Relaxed surfaces of Cd3Te2S (P3m1)

Miller indices refer to the conventional cell with roughly a = 4.5 Å, c = 11.1 Å. A slab's termination, or an adsorbate's site, needn't be the most stable one. Unless it was free, the lattice is the bulk crystal's, which may come from another functional.

A (11-20) slab (24 Cd, 8 S and 16 Te atoms), relaxed in r2SCAN+rVV10 with the first 12 atoms held:
48
Lattice="7.7078 0 0 0 10.9296 0 0 0 29.9554" pbc="T T F"
Te 6.423 1.067 13.865
Cd 6.423 3.89 13.865
S 1.285 4.524 13.865
Cd 1.285 7.054 13.865
Te 3.854 8.125 13.865
Cd 3.854 10.928 13.865
Te 2.569 1.067 16.09
Cd 2.569 3.89 16.09
S 5.139 4.524 16.09
Cd 5.139 7.054 16.09
Te 0 8.125 16.09
Cd 0 10.928 16.09
Te 0.18 7.928 6.726
Te 2.696 1.043 6.77
S 5.143 4.428 7.596
Cd 0.447 10.569 7.555
Cd 5.554 6.855 7.689
Cd 2.88 3.473 8.091
Cd 3.83 0.072 9.136
Cd 1.235 7.065 9.179
Te 6.486 0.947 9.347
Te 3.811 8.182 9.354
Cd 6.482 3.776 9.631
S 1.265 4.552 9.692
Te 2.627 1.007 11.54
Cd 5.125 7.106 11.601
Te 0.04 8.071 11.551
S 5.134 4.556 11.748
Cd 0.017 10.883 11.655
Cd 2.626 3.828 11.799
Cd 6.48 3.828 18.156
S 1.28 4.556 18.207
Cd 3.871 10.883 18.3
Te 6.481 1.007 18.415
Cd 1.271 7.106 18.354
Te 3.894 8.071 18.404
Cd 2.628 3.776 20.325
S 5.119 4.552 20.263
Te 2.632 0.947 20.609
Te 7.665 8.182 20.602
Cd 7.684 0.072 20.819
Cd 5.089 7.065 20.776
Cd 6.734 3.473 21.865
Cd 1.7 6.855 22.267
S 1.29 4.428 22.36
Cd 4.3 10.569 22.4
Te 6.55 1.043 23.186
Te 4.034 7.928 23.229
